Relaxed crystal structures

DyCuZnSi2 (I-4m2), relaxed in r2SCAN:
{"group": "I-4m2", "cell": {"a": 4.005, "c": 10.073}, "sites": [["Dy", "2a", 0, 0, 0], ["Cu", "2c", 0, 0.5, 0.25], ["Zn", "2d", 0, 0.5, 0.75], ["Si", "4e", 0, 0, 0.385]]}

DyNiCuSi2 (I-4m2), relaxed in r2SCAN:
{"group": "I-4m2", "cell": {"a": 3.947, "c": 9.665}, "sites": [["Dy", "2a", 0, 0, 0], ["Cu", "2c", 0, 0.5, 0.25], ["Ni", "2d", 0, 0.5, 0.75], ["Si", "4e", 0, 0, 0.3771]]}

Dy2NiCu3Si4 (P-4m2), relaxed in r2SCAN:
{"group": "P-4m2", "cell": {"a": 3.941, "c": 9.824}, "sites": [["Dy", "2g", 0, 0.5, 0.2473], ["Ni", "1a", 0, 0, 0], ["Cu", "1b", 0.5, 0.5, 0], ["Cu", "1c", 0.5, 0.5, 0.5], ["Cu", "1d", 0, 0, 0.5], ["Si", "2g", 0, 0.5, 0.6344], ["Si", "2g", 0, 0.5, 0.8745]]}

DyCuAu (I4mm), relaxed in PBEsol:
{"group": "I4mm", "cell": {"a": 3.569, "c": 8.74}, "sites": [["Dy", "2a", 0, 0, 0], ["Cu", "2a", 0, 0, 0.3279], ["Au", "2a", 0, 0, 0.6706]]}

Dy2CuAg (Fm-3m), relaxed in PBEsol:
{"group": "Fm-3m", "cell": {"a": 6.989}, "sites": [["Cu", "4a", 0, 0, 0], ["Ag", "4b", 0.5, 0.5, 0.5], ["Dy", "8c", 0.25, 0.25, 0.25]]}

DyPdCuSi2 (I-4m2), relaxed in r2SCAN:
{"group": "I-4m2", "cell": {"a": 4.027, "c": 10.001}, "sites": [["Dy", "2a", 0, 0, 0], ["Cu", "2c", 0, 0.5, 0.25], ["Pd", "2d", 0, 0.5, 0.75], ["Si", "4e", 0, 0, 0.3837]]}

DyCu2Si2 (P4/nmm), relaxed in r2SCAN:
{"group": "P4/nmm", "origin": 2, "cell": {"a": 3.958, "c": 9.886}, "sites": [["Dy", "2c", 0.25, 0.25, 0.2528], ["Si", "2a", 0.75, 0.25, 0], ["Cu", "2c", 0.25, 0.25, 0.8669], ["Cu", "2b", 0.75, 0.25, 0.5], ["Si", "2c", 0.25, 0.25, 0.6319]]}

DyCu2Si2 (P-3m1), relaxed in r2SCAN:
{"group": "P-3m1", "cell": {"a": 4.012, "c": 6.337}, "sites": [["Dy", "1a", 0, 0, 0], ["Cu", "2d", "1/3", "2/3", 0.6727], ["Si", "2d", "1/3", "2/3", 0.302]]}

DyCu2P2 (P-3m1), relaxed in r2SCAN:
{"group": "P-3m1", "cell": {"a": 3.892, "c": 6.376}, "sites": [["Dy", "1a", 0, 0, 0], ["Cu", "2d", "1/3", "2/3", 0.6364], ["P", "2d", "1/3", "2/3", 0.266]]}
